Relaxed structures: HfTl on amorphous ZrO2

The learned potential PET-MAD made the oxide and the electrode by melting and quenching. DFT then relaxed the atoms toward forces of 0.1 eV/Å.

A periodic stack of oxide and electrode (Hf24O84Tl23Zr42), relaxed in r2SCAN:
173
Lattice="10.5 0 0 0 10.5 0 0 0 26.9446" pbc="T T T"
Zr 6.217 8.416 0.131
Zr 7.64 1.706 0.236
Zr 3.687 10.495 0.363
Zr 3.423 3.257 0.621
O 7.006 3.709 0.83
O 10.431 5.198 0.784
O 6.649 10.436 0.755
O 5.5 6.586 1.054
Zr 9.5 6.825 1.19
O 4.409 8.813 1.23
O 9.399 2.58 1.303
O 1.536 2.706 1.284
O 1.92 10.335 1.413
O 7.748 8.263 1.592
O 4.272 1.614 1.695
O 1.831 7.528 1.794
O 3.651 4.785 1.911
O 9.998 10.383 1.894
Zr 3.709 7.127 2.27
O 8.28 5.639 2.437
O 7.373 1.575 2.481
Zr 7.989 10 2.513
Zr 0.496 1.878 2.764
Zr 7.882 3.611 2.765
O 9.892 7.66 3.095
Zr 1.121 8.939 3.075
Zr 5.364 1.277 3.587
O 5.825 3.362 3.691
O 3.14 8.658 3.682
O 6.259 9.98 3.673
O 9.679 3.062 3.817
O 2.104 2.907 3.912
Zr 3.618 4.366 3.932
O 0.997 0.347 4.029
O 4.766 6.261 4.023
O 2.217 5.828 4.114
Zr 8.541 6.568 4.264
O 8.825 10.06 4.421
O 7.843 4.588 4.688
O 3.77 0.764 4.78
O 7.211 7.705 5.214
O 0.992 8.519 5.256
O 6.429 1.407 5.467
O 9.938 5.934 5.523
O 4.095 3.397 5.647
Zr 3.194 9.376 5.59
Zr 7.117 9.957 5.698
Zr 2.385 2.081 5.812
Zr 9.769 3.733 5.8
Zr 1.486 6.283 5.826
Zr 5.292 6.975 5.824
Zr 6.417 3.552 5.875
Zr 10.398 10.347 5.907
O 0.218 1.899 6.04
O 5.185 9.097 6.176
O 1.289 4.328 6.34
O 3.256 7.291 6.312
O 1.994 0.147 6.588
O 5.863 5.32 6.651
O 8.172 3.281 6.834
O 8.683 10.088 6.92
Tl 3.688 2.009 8.8
Tl 8.875 6.954 9.019
Tl 0.757 9.335 9.292
Tl 6.082 8.053 10.25
Tl 0.265 1.896 10.495
Tl 6.328 2.019 10.7
Tl 2.518 3.779 11.037
Tl 8.256 4.509 11.018
Tl 3.655 10.246 10.985
Tl 0.893 6.774 11.283
Tl 8.818 9.363 11.378
Tl 5.302 5.243 11.799
Hf 8.86 1.626 12.845
Tl 1.027 9.965 12.752
Hf 6.238 10.033 12.871
Hf 3.872 7.865 13.013
Hf 7.735 7.057 13.084
Tl 4.46 2.356 13.426
Hf 10.088 4.449 13.371
Hf 2.803 5.054 13.676
Hf 1.457 2.195 13.901
Hf 7.17 3.782 13.915
Hf 0.695 7.265 14.178
Hf 8.752 9.611 14.625
Hf 3.599 10.201 14.668
Tl 5.534 5.936 14.827
Hf 6.488 1.175 15.368
Hf 6.128 8.655 15.431
Hf 9.416 2.325 15.68
Hf 8.465 6.193 15.748
Hf 1.089 4.601 15.973
Tl 0.828 9.726 16.043
Hf 3.193 7.272 16.054
Hf 4.043 3.872 16.22
Tl 2.238 1.644 16.727
Tl 6.891 3.424 17.251
Tl 0.479 7.068 17.377
Tl 7.958 0.009 17.564
Tl 4.583 10.02 17.673
Tl 5.824 6.469 17.93
Hf 9.338 4.691 18.251
Hf 8.383 7.753 18.528
Hf 3.092 5.543 18.615
Tl 0.189 0.427 18.896
Hf 4.414 2.399 18.85
Hf 1.396 3.22 19.017
Hf 2.247 8.707 18.977
O 9.035 6.059 19.839
O 2.236 6.834 20.039
O 5.276 3.606 20.208
O 8.056 8.528 20.434
O 7.99 2.009 20.607
O 3.675 1.822 20.828
Zr 0.576 5.484 20.768
O 2.536 9.094 21.019
Zr 7.764 10.481 20.986
O 1.396 3.183 21.079
Zr 6.851 3.495 21.387
Zr 10.011 2.439 21.51
O 5.825 10.167 21.472
Zr 3.468 3.858 21.577
O 4.546 5.867 21.55
O 10.46 7.583 21.581
Zr 3.867 0.077 21.709
O 9.784 0.259 21.689
Zr 8.468 6.982 21.694
Zr 3.081 7.168 21.984
O 9.75 4.476 22.066
O 7.286 5.328 22.091
O 1.988 5.372 22.333
Zr 0.639 9.319 22.457
O 5.353 3.598 22.825
O 2.103 0.23 22.928
O 6.845 7.793 22.927
O 8.197 2.725 23.032
O 7.658 0.113 23.145
O 4.307 8.622 23.097
Zr 5.772 6.131 23.436
O 0.201 2.044 23.501
O 1.822 7.941 23.543
O 4.649 0.859 23.552
O 2.968 3.219 23.687
O 9.057 6.593 23.715
Zr 6 9.648 23.829
O 3.755 6.215 23.86
Zr 8.849 4.47 23.982
O 10.036 9.594 24.208
Zr 9.002 1.155 24.344
Zr 2.076 1.533 24.451
Zr 5.13 2.599 24.604
Zr 2.094 5.159 24.599
O 6.887 4.843 24.679
O 0.119 4.815 24.919
Zr 3.33 8.051 25.033
Zr 8.966 7.998 25.104
O 6.691 1.639 25.344
O 7.319 9.016 25.344
O 5.496 7.023 25.423
O 8.919 2.988 25.589
O 4.818 9.514 25.715
O 2.242 9.769 25.843
O 0.726 1.457 25.935
O 3.668 1.667 25.978
O 2.421 6.59 25.963
O 2.1 3.777 26.075
O 4.777 4.036 26.125
O 8.981 0.419 26.313
O 8.059 6.618 26.534
Zr 0.122 3.511 26.74
Zr 6.32 5.32 26.683
O 10.188 8.243 26.72
Zr 0.409 10.174 26.891

A periodic stack of oxide and electrode (Hf24O84Tl23Zr42), relaxed in r2SCAN:
173
Lattice="10.5 0 0 0 10.5 0 0 0 26.4135" pbc="T T T"
Zr 3.555 8.867 0.021
O 4.156 3.143 0.068
O 4.786 10.417 0.069
Zr 8.134 2.507 0.222
Zr 2.379 5.511 0.186
Zr 6.593 6.531 0.152
O 0.774 0.982 0.481
O 6.198 1.873 0.822
Zr 2.309 2.291 0.808
O 4.647 5.96 0.937
O 8.492 0.627 0.971
O 6.955 4.465 0.959
O 6.824 8.618 0.987
O 2.491 7.396 1.118
O 8.378 6.621 1.276
O 9.571 8.994 1.627
Zr 5.258 3.753 1.743
O 0.562 5.759 1.772
O 3.393 1.003 1.93
O 2.742 4.172 1.876
Zr 9.198 4.901 2.035
Zr 5.379 0.323 2.105
O 4.34 8.903 2.08
Zr 10.112 0.624 2.197
O 8.972 2.799 2.153
Zr 0.699 7.772 2.409
Zr 4.193 7.062 2.727
O 1.134 2.097 2.765
O 6.291 6.868 2.807
Zr 7.875 8.163 2.758
O 1.149 9.806 2.899
O 5.453 2.178 3.114
O 6.9 10.02 3.248
O 4.964 4.687 3.601
Zr 1.761 4.025 3.721
O 2.259 7.24 3.678
Zr 2.431 0.69 3.81
O 7.803 4.683 3.763
O 9.745 7.38 3.772
O 10.293 4.227 3.872
O 9.187 0.832 3.985
O 3.04 2.607 4.404
Zr 8.818 2.814 4.416
O 4.214 10.491 4.425
Zr 6.467 5.941 4.684
O 4.611 7.018 4.797
O 7.527 8.079 4.823
Zr 5.056 2.859 5.038
O 7.045 1.943 5.202
Zr 7.383 10.373 5.202
O 2.324 4.995 5.372
Zr 2.719 6.885 5.605
O 1.733 0.323 5.703
Zr 9.309 7.654 5.942
O 9.923 2.371 6.059
O 5.871 4.485 6.141
O 9.173 9.726 6.126
O 7.959 6.087 6.325
O 0.834 7.611 6.259
O 6.006 9.954 6.513
Zr 4.083 10.348 6.491
O 4.403 1.816 6.601
Zr 0.067 0.665 6.73
O 3.18 8.451 6.936
Hf 6.961 5.097 7.727
Tl 2.63 3.443 8.105
Hf 1.603 8.229 8.209
Tl 0.319 5.397 8.733
Tl 8.854 3.283 8.943
Tl 5.646 7.623 8.944
Tl 2.108 0.473 9.062
Tl 9.149 7.989 9.129
Tl 8.698 0.4 9.63
Tl 4.982 4.182 9.902
Tl 2.84 6.497 10.2
Tl 7.606 5.786 10.601
Hf 4.09 9.279 10.919
Hf 0.44 2.33 11.037
Tl 0.689 9.365 11.129
Tl 3.471 1.746 11.524
Hf 7.402 8.547 11.597
Hf 10.363 5.335 11.799
Hf 8.033 3.219 11.921
Tl 6.192 0.705 12.074
Hf 2.622 4.467 12.433
Hf 5.111 6.69 12.378
Hf 9.137 0.494 12.833
Hf 2.33 7.485 13.01
Hf 8.01 6.064 13.628
Tl 5.593 3.973 13.666
Hf 1.618 0.34 13.778
Hf 10.325 3.038 13.758
Hf 9.907 8.35 13.798
Hf 4.323 9.157 14.038
Hf 7.206 9.118 14.619
Hf 0.622 5.77 14.656
Tl 7.53 1.972 14.936
Hf 3.74 6.007 15.124
Tl 2.59 3.048 15.169
Hf 9.792 0.005 15.771
Hf 1.727 8.353 15.795
Hf 5.144 0.78 16.219
Tl 6.446 6.325 16.206
Tl 8.958 4.299 16.351
Hf 9.202 7.456 16.473
Tl 2.224 0.604 16.929
Tl 5.073 3.647 17.049
Tl 4.498 8.5 17.046
Tl 1.151 5.707 17.566
Tl 7.362 9.58 17.717
Zr 6.476 1.591 19.323
Hf 3.324 6.674 19.295
O 7.275 3.581 19.646
O 5.404 6.526 19.717
O 8.371 1.29 19.948
O 3.406 4.838 20.099
O 4.967 2.612 20.303
O 3.688 8.406 20.327
Zr 5.816 8.547 20.257
Zr 5.59 4.631 20.395
O 0.42 10.104 20.508
O 5.693 0.107 20.64
O 0.368 2.912 20.608
O 1.745 6.784 20.556
O 7.878 8.112 20.821
Zr 1.489 4.638 20.928
O 9.853 5.173 20.873
Zr 8.93 10.032 20.862
Zr 8.761 3.257 21.073
O 2.901 0.226 21.388
Zr 1.88 8.783 21.371
Zr 1.135 1.334 21.729
O 7.318 5.131 21.713
Zr 8.893 6.607 21.824
Zr 4.466 1.394 21.867
O 2.743 2.76 21.92
O 9.518 1.259 22.107
O 10.394 8.014 22.08
O 6.944 2.405 22.18
O 4.866 5.064 22.361
O 5.53 7.936 22.391
O 7.779 9.986 22.671
O 1.324 4.728 22.992
O 2.498 7.646 23.091
O 1.146 10.025 23.091
O 8.842 3.693 23.275
Zr 6.496 4.166 23.43
Zr 4.227 6.641 23.508
O 5.02 0.28 23.592
Zr 8.111 1.377 23.586
O 0.982 2.172 23.627
O 4.678 2.831 23.656
O 9.47 6.358 23.774
Zr 6.285 9.152 23.823
Zr 2.689 3.385 23.973
Zr 0.579 7.907 24.092
Zr 10.248 4.609 24.545
O 6.202 5.629 24.743
O 3.351 5.304 24.785
Zr 0.848 0.528 24.877
O 6.924 2.724 24.892
O 9.925 9.32 25.005
O 7.111 0.172 25.11
O 9.407 1.628 25.12
O 4.716 7.947 25.075
O 7.412 7.963 25.053
O 2.818 1.494 25.238
Zr 5.129 1.574 25.353
O 0.906 6.35 25.399
O 1.921 9.217 25.466
O 1.46 3.78 25.783
Zr 8.333 9.415 26.249
O 9.311 4.251 26.324

A periodic stack of oxide and electrode (Hf24O84Tl23Zr42), relaxed in r2SCAN:
173
Lattice="10.5 0 0 0 10.5 0 0 0 25.8657" pbc="T T T"
Zr 7.208 5.754 0.195
Zr 3.96 7.199 0.302
Zr 9.012 8.995 0.308
O 2.784 0.436 0.381
Zr 9.885 3.952 0.369
O 5.074 8.994 0.546
O 1.2 2.68 0.566
O 8.867 2.027 0.684
O 2.207 8.16 0.905
O 0.227 10.295 1.039
O 5.372 5.851 1.066
O 7.499 7.713 1.083
Zr 6.757 2.274 1.228
O 0.824 5.026 1.288
O 10.039 7.711 1.466
O 3.302 3.742 1.641
O 8.59 5.26 1.764
O 8.172 10.052 1.847
O 5.451 0.853 2.027
Zr 2.258 9.82 2.107
Zr 1.287 6.707 2.255
Zr 6.212 9.328 2.274
Zr 9.663 1.019 2.431
O 3.519 6.746 2.444
O 6.379 3.916 2.471
O 10.021 3.165 2.606
Zr 1.595 3.304 2.699
Zr 4.531 4.867 2.814
O 1.36 1.075 3
Zr 8.582 7.119 2.994
O 7.792 1.912 3.125
O 4.11 9.478 3.154
Zr 8.245 3.951 3.439
O 6.533 7.794 3.513
O 2.095 5.049 3.624
O 1.628 8.512 3.586
O 10.42 6.503 3.726
O 4.258 3.067 4.011
Zr 4.776 1.042 4.178
O 6.573 10.299 4.315
O 9.67 0.64 4.426
O 7.94 5.692 4.419
Zr 3.657 7.588 4.464
O 8.924 8.409 4.591
O 4.601 5.684 4.655
O 1.17 2.994 4.809
O 3.126 0.742 5.139
Zr 1.132 0.968 5.251
Zr 7.883 1.275 5.394
O 8.369 3.321 5.378
Zr 0.204 7.761 5.463
Zr 6.86 8.515 5.495
O 2.125 6.896 5.614
O 5.899 1.935 5.659
Zr 1.524 4.836 5.657
O 4.901 8.364 5.756
Zr 4.836 3.809 5.976
O 10.249 5.722 6.168
O 1.05 9.608 6.205
Zr 8.21 5.173 6.54
O 3.064 4.233 6.684
O 6.304 4.813 6.72
O 7.794 7.24 6.786
O 7.459 9.981 6.944
O 10.323 7.92 7.599
Tl 9.814 1.581 7.655
Hf 1.107 9.321 8.232
Hf 8.519 8.551 8.297
Tl 4.19 9.399 8.551
Hf 6.863 0.562 8.811
Tl 0.791 4.18 9.041
Tl 4.77 2.643 9.099
Tl 1.953 1.339 9.455
Tl 8.053 3.355 9.52
Tl 7.128 6.354 9.802
Hf 9.495 0.357 10.274
Tl 4.29 5.353 10.312
Tl 2.776 7.928 10.983
Tl 10.162 8.213 11.128
Hf 7.134 9.065 11.184
Tl 4.678 0.381 11.411
Hf 7.352 1.627 11.818
Hf 2.919 3.023 11.766
Tl 0.686 5.392 11.889
Hf 10.158 2.622 12.193
Hf 1.796 0.239 12.288
Hf 8.192 4.931 12.348
Tl 5.785 6.768 12.701
Tl 5.573 3.778 13.192
Hf 9.58 0.078 13.629
Hf 4.078 8.868 13.608
Hf 2.985 5.478 13.723
Tl 8.532 7.643 13.77
Hf 1.087 7.867 13.798
Hf 4.255 1.466 14.443
Tl 6.696 10.272 14.392
Hf 1.576 2.752 14.513
Hf 8.044 2.622 14.567
Hf 9.966 5.05 14.695
Tl 1.88 10.296 15.221
Hf 4.265 4.065 16.104
Tl 3.606 7.161 16.061
Tl 7.435 4.873 16.293
Tl 9.989 7.648 16.593
Tl 6.775 7.673 16.646
Tl 10.124 2.147 16.696
Hf 1.558 5.005 16.663
Hf 4.771 9.782 16.943
Tl 6.104 2.002 17.144
Hf 8.222 10.342 17.086
Hf 2.82 1.708 17.347
Hf 1.865 8.978 17.785
O 1.459 0.263 18.592
O 1.089 4.743 18.748
O 8.293 5.021 19.08
O 4.805 9.146 19.099
O 8.525 10.311 19.088
Zr 6.355 5.234 19.217
O 2.303 7.79 19.338
O 3.314 2.186 19.407
Zr 2.85 4.116 19.512
O 4.232 5.573 19.529
Zr 10.314 0.897 19.65
O 6.308 7.183 19.789
Zr 6.839 9.242 19.771
Zr 4.09 0.43 19.915
O 8.83 2.442 19.935
Zr 9.904 4.333 19.901
Zr 4.184 7.463 20.343
O 6.074 0.62 20.545
O 0.795 2.499 20.633
O 6.257 3.898 20.838
O 10.301 6.237 20.753
Zr 0.822 7.897 20.794
O 10.431 9.756 20.98
Zr 7.307 2.097 21.12
O 2.805 9.967 21.073
O 2.518 4.398 21.576
O 7.85 8.8 21.602
O 2.561 7.423 21.85
O 5.135 8.705 21.769
O 9.698 4.095 22.003
O 4.91 6.183 22.067
O 8.536 0.962 22.423
O 7.673 6.019 22.384
Zr 1.063 3.291 22.538
O 10.457 7.809 22.806
Zr 9.353 9.558 22.806
Zr 6.053 4.649 22.871
Zr 6.579 7.704 22.854
O 6.954 2.818 23.046
Zr 9.678 5.923 22.997
Zr 3.118 9.357 22.956
Zr 3.073 5.859 23.241
O 1.094 5.162 23.502
O 4.443 0.087 23.724
O 4.277 4.19 23.699
O 1.407 10.145 23.691
O 2.183 2.339 24.012
O 3.657 7.729 24.169
O 8.076 8.461 24.204
Zr 8.218 1.839 24.351
O 10.116 2.691 24.357
O 6.175 6.278 24.401
O 9.495 0.055 24.691
O 9.169 5.543 24.957
Zr 0.934 0.959 25.165
O 3.018 5.548 25.366
O 6.83 0.816 25.459
Zr 3.19 3.481 25.468
Zr 4.762 0.422 25.594
O 7.401 3.71 25.576
O 4.863 2.462 25.846
